Relaxed crystal structures

Mg2Ru2O7 (I4122), relaxed in r2SCAN:
{"group": "I4_122", "cell": {"a": 7.016, "c": 9.925}, "sites": [["Mg", "8f", 0.967, 0.25, 0.125], ["Ru", "8f", 0.4999, 0.25, 0.125], ["O", "4a", 0, 0, 0], ["O", "8c", 0, 0, 0.296], ["O", "8d", 0.3132, 0.3132, 0], ["O", "8e", 0.2891, 0.7109, 0]]}

Ca2Ru2O7 (Fd-3m), relaxed in HSE06:
{"group": "Fd-3m", "origin": 2, "cell": {"a": 10.167}, "sites": [["Ca", "16c", 0, 0, 0], ["Ru", "16d", 0.5, 0.5, 0.5], ["O", "8a", 0.125, 0.125, 0.125], ["O", "48f", 0.4324, 0.125, 0.125]]}

Ba2Ru2O7 (Fd-3m), relaxed in r2SCAN:
{"group": "Fd-3m", "origin": 2, "cell": {"a": 10.722}, "sites": [["Ba", "16c", 0, 0, 0], ["Ru", "16d", 0.5, 0.5, 0.5], ["O", "8a", 0.125, 0.125, 0.125], ["O", "48f", 0.4402, 0.125, 0.125]]}

Ba2Ru2O7 (Ima2), relaxed in r2SCAN:
{"group": "Ima2", "cell": {"a": 10.457, "b": 7.901, "c": 7.498}, "sites": [["Ba", "4a", 0, 0, 0], ["Ba", "4b", 0.25, 0.2213, 0.2549], ["Ru", "4a", 0, 0, 0.5127], ["Ru", "4b", 0.25, 0.7479, 0.2617], ["O", "4b", 0.25, 0.6595, 0.5034], ["O", "8c", 0.0885, 0.2084, 0.5056], ["O", "8c", 0.1194, 0.5799, 0.8125], ["O", "8c", 0.1196, 0.5804, 0.1932]]}
